Relaxed structures: La3AuGa3Ge2

Films of La3AuGa3Ge2 with (10-10) faces were cut to different thicknesses. Each has the bulk's composition, and bare surfaces. Indices refer to the conventional cell of the ordered crystal (P-62m). The in-plane lattice was held at the bulk's, and all atoms relaxed.

La3AuGa3Ge2 (P-62m), relaxed in PBEsol:
{"group": "P-62m", "cell": {"a": 7.29, "c": 4.38}, "sites": [["Au", "1a", 0, 0, 0], ["Ga", "3g", 0, 0.2345, 0.5], ["Ge", "2d", "1/3", "2/3", 0.5], ["La", "3f", 0, 0.5869, 0]]}

The (10-10) surface of La3AuGa3Ge2 (P-62m), 6.3 Å film, relaxed in r2SCAN:
9
Lattice="7.3938 0 0 0 4.4219 0 0 0 18.2162" pbc="T T F"
La 2.213 0 6.507
Ge 0.225 2.211 7.033
Ga 4.513 2.211 7.717
Au 3.565 0 9.108
La 6.642 0 9.108
Ga 1.77 2.211 9.108
Ga 4.513 2.211 10.499
Ge 0.225 2.211 11.183
La 2.213 0 11.709

The (10-10) surface of La3AuGa3Ge2 (P-62m), 6.3 Å film, relaxed in PBEsol:
9
Lattice="7.2899 0 0 0 4.3803 0 0 0 18.2162" pbc="T T F"
La 2.173 0 6.544
Ge 0.167 2.19 7.042
Ga 4.486 2.19 7.691
Au 3.536 0 9.108
La 6.567 0 9.108
Ga 1.759 2.19 9.108
Ga 4.486 2.19 10.525
Ge 0.167 2.19 11.175
La 2.173 0 11.672

The (10-10) surface of La3AuGa3Ge2 (P-62m), 12.6 Å film, relaxed in r2SCAN:
18
Lattice="7.3938 0 0 0 4.4219 0 0 0 24.5297" pbc="T T F"
La 2.46 0 6.444
Ge 0.453 2.211 6.854
Ga 4.5 2.211 7.579
La 6.653 0 8.725
Ga 1.836 2.211 9.032
Au 3.515 0 9.317
Ga 4.639 2.211 10.252
Ge 7.276 2.211 11.004
La 1.94 0 11.854
La 5.637 0 12.676
Ge 3.579 2.211 13.525
Ga 0.942 2.211 14.277
Au 7.212 0 15.212
Ga 5.533 2.211 15.498
La 2.956 0 15.804
Ga 0.804 2.211 16.951
Ge 4.15 2.211 17.675
La 6.156 0 18.086

The (10-10) surface of La3AuGa3Ge2 (P-62m), 12.6 Å film, relaxed in PBEsol:
18
Lattice="7.2899 0 0 0 4.3803 0 0 0 24.5297" pbc="T T F"
La 2.338 0 6.593
Ge 0.307 2.19 7.044
Ga 4.45 2.19 7.668
La 6.589 0 8.976
Ga 1.841 2.19 9.171
Au 3.569 0 9.29
Ga 4.453 2.19 10.551
Ge 7.247 2.19 11.155
La 2.01 0 11.826
La 5.655 0 12.704
Ge 3.602 2.19 13.375
Ga 0.808 2.19 13.978
Au 7.214 0 15.24
Ga 5.486 2.19 15.359
La 2.944 0 15.554
Ga 0.805 2.19 16.862
Ge 3.952 2.19 17.486
La 5.983 0 17.936

The (10-10) surface of La3AuGa3Ge2 (P-62m), 18.9 Å film, relaxed in r2SCAN:
27
Lattice="7.3938 0 0 0 4.4219 0 0 0 30.8432" pbc="T T F"
La 2.505 0 6.377
Ge 0.498 2.211 6.815
Ga 4.506 2.211 7.569
La 6.715 0 8.692
Ga 1.911 2.211 8.97
Au 3.64 0 9.193
Ga 4.652 2.211 10.34
Ge 7.356 2.211 10.951
La 2.063 0 11.7
La 5.808 0 12.646
Ge 3.678 2.211 13.309
Ga 0.778 2.211 14.07
La 2.858 0 15.422
Au 7.003 0 15.422
Ga 5.432 2.211 15.422
Ga 0.778 2.211 16.773
Ge 3.678 2.211 17.535
La 5.808 0 18.197
La 2.063 0 19.143
Ge 7.356 2.211 19.892
Ga 4.652 2.211 20.503
Au 3.64 0 21.65
Ga 1.911 2.211 21.873
La 6.715 0 22.152
Ga 4.506 2.211 23.274
Ge 0.498 2.211 24.028
La 2.505 0 24.466

The (10-10) surface of La3AuGa3Ge2 (P-62m), 18.9 Å film, relaxed in PBEsol:
27
Lattice="7.2899 0 0 0 4.3803 0 0 0 30.8432" pbc="T T F"
La 2.368 0 6.581
Ge 0.337 2.19 7.031
Ga 4.498 2.19 7.666
La 6.636 0 8.977
Ga 1.884 2.19 9.155
Au 3.625 0 9.257
Ga 4.514 2.19 10.566
Ge 7.262 2.19 11.159
La 2.065 0 11.777
La 5.717 0 12.762
Ge 3.611 2.19 13.346
Ga 0.76 2.19 13.972
La 2.907 0 15.422
Au 7.128 0 15.422
Ga 5.469 2.19 15.422
Ga 0.76 2.19 16.871
Ge 3.611 2.19 17.497
La 5.717 0 18.081
La 2.065 0 19.066
Ge 7.262 2.19 19.684
Ga 4.514 2.19 20.277
Au 3.625 0 21.586
Ga 1.884 2.19 21.689
La 6.636 0 21.866
Ga 4.498 2.19 23.177
Ge 0.337 2.19 23.812
La 2.368 0 24.262
